Relaxed crystal structures

TiCoSi (Pnma), relaxed in r2SCAN:
{"group": "Pnma", "cell": {"a": 6.064, "b": 3.732, "c": 6.822}, "sites": [["Ti", "4c", 0.0109, 0.25, 0.1922], ["Co", "4c", 0.1498, 0.25, 0.5626], ["Si", "4c", 0.776, 0.25, 0.6144]]}

Ti3Co5B2 (P4/mbm), relaxed in r2SCAN:
{"group": "P4/mbm", "cell": {"a": 8.529, "c": 2.96}, "sites": [["Ti", "2a", 0, 0, 0], ["Ti", "4g", 0.1747, 0.6747, 0], ["Co", "2c", 0, 0.5, 0.5], ["Co", "8j", 0.0694, 0.2205, 0.5], ["B", "4g", 0.6198, 0.1198, 0]]}

Ti2CoB2 (P4/mbm), relaxed in r2SCAN:
{"group": "P4/mbm", "cell": {"a": 5.727, "c": 3.17}, "sites": [["Ti", "4h", 0.18, 0.68, 0.5], ["Co", "2a", 0, 0, 0], ["B", "4g", 0.3915, 0.8915, 0]]}

Ti2CoB2 (Cmmm), relaxed in r2SCAN:
{"group": "Cmmm", "cell": {"a": 3.009, "b": 10.886, "c": 3.195}, "sites": [["Ti", "4j", 0, 0.3645, 0.5], ["Co", "2a", 0, 0, 0], ["B", "4i", 0, 0.2074, 0]]}

TiCoB3 (Cmcm), relaxed in r2SCAN:
{"group": "Cmcm", "cell": {"a": 3.119, "b": 17.424, "c": 3.004}, "sites": [["Ti", "4c", 0, 0.4241, 0.25], ["Co", "4c", 0, 0.7045, 0.25], ["B", "4c", 0, 0.0253, 0.25], ["B", "4c", 0, 0.1271, 0.25], ["B", "4c", 0, 0.8195, 0.25]]}

TiCoB3 (Imma), relaxed in r2SCAN:
{"group": "Imma", "cell": {"a": 3.13, "b": 2.992, "c": 34.883}, "sites": [["Ti", "4e", 0, 0.25, 0.5376], ["Ti", "4e", 0, 0.25, 0.3868], ["Co", "4e", 0, 0.25, 0.678], ["Co", "4e", 0, 0.25, 0.2227], ["B", "4e", 0, 0.25, 0.0126], ["B", "4e", 0, 0.25, 0.063], ["B", "4e", 0, 0.25, 0.9117], ["B", "4e", 0, 0.25, 0.861], ["B", "4e", 0, 0.25, 0.1656], ["B", "4e", 0, 0.25, 0.7358]]}

TiVCoB2 (Cmmm), relaxed in r2SCAN:
{"group": "Cmmm", "cell": {"a": 2.968, "b": 10.788, "c": 6.214}, "sites": [["Ti", "4i", 0, 0.3644, 0], ["V", "4j", 0, 0.3629, 0.5], ["Co", "4k", 0, 0, 0.2637], ["B", "8n", 0, 0.2069, 0.2591]]}

Ti3VCo2B4 (Cmmm), relaxed in r2SCAN:
{"group": "Cmmm", "cell": {"a": 2.989, "b": 10.827, "c": 12.614}, "sites": [["V", "4i", 0, 0.3627, 0], ["Ti", "8n", 0, 0.3645, 0.2451], ["Ti", "4j", 0, 0.3645, 0.5], ["Co", "4k", 0, 0, 0.1154], ["Co", "4k", 0, 0, 0.3723], ["B", "8n", 0, 0.2071, 0.1182], ["B", "8n", 0, 0.2071, 0.3727]]}
